Relaxed structures: GeS on MoTe2

In the stack, the two sheets are strained by up to about 3% to share a cell.

The stack (Ge16Mo12S16Te24), relaxed in r2SCAN+rVV10:
68
Lattice="7.0755 0 0 0 18.4029 0 0 0 23.6764" pbc="T T F"
Te 0.002 2.052 7.011
Te 3.54 2.052 7.011
Te 1.773 5.109 7.005
Te 5.311 5.109 7.005
Te 3.534 8.18 7.008
Te 7.072 8.18 7.008
Te 1.761 11.245 7.005
Te 5.299 11.245 7.005
Te 3.528 14.32 6.994
Te 7.066 14.32 6.994
Te 1.768 17.399 7
Te 5.305 17.399 7
Mo 0.001 0.008 8.805
Mo 3.538 0.008 8.805
Mo 1.772 3.069 8.809
Mo 5.31 3.069 8.809
Mo 0.004 6.132 8.799
Mo 3.542 6.132 8.799
Mo 1.763 9.199 8.807
Mo 5.301 9.199 8.807
Mo 3.529 12.274 8.797
Mo 7.067 12.274 8.797
Mo 1.76 15.354 8.786
Mo 5.297 15.354 8.786
Te 0.004 2.046 10.609
Te 3.542 2.046 10.609
Te 1.776 5.114 10.599
Te 5.314 5.114 10.599
Te 3.533 8.17 10.605
Te 7.071 8.17 10.605
Te 1.76 11.25 10.596
Te 5.297 11.25 10.596
Te 3.525 14.332 10.573
Te 7.063 14.332 10.573
Te 1.769 17.388 10.607
Te 5.306 17.388 10.607
Ge 0.301 0.509 14.037
Ge 3.838 0.509 14.037
Ge 0.298 5.102 14.057
Ge 3.836 5.102 14.058
Ge 0.329 9.762 14.084
Ge 3.866 9.762 14.084
Ge 0.34 14.265 14.12
Ge 3.877 14.265 14.12
S 2.068 2.133 14.322
S 5.606 2.133 14.322
S 2.068 6.733 14.318
S 5.606 6.733 14.319
S 2.101 15.901 14.328
S 5.639 15.901 14.328
S 2.095 11.372 14.402
S 5.633 11.372 14.402
S 0.309 18.216 16.348
S 3.847 18.216 16.348
S 0.301 4.416 16.371
S 3.841 4.417 16.375
S 0.306 9.011 16.373
S 3.843 9.011 16.373
S 0.322 13.63 16.461
S 3.86 13.629 16.461
Ge 2.072 2.799 16.645
Ge 5.61 2.798 16.645
Ge 2.075 7.397 16.638
Ge 5.613 7.397 16.638
Ge 2.08 16.602 16.638
Ge 5.618 16.602 16.638
Ge 2.091 12.012 16.726
Ge 5.629 12.012 16.726
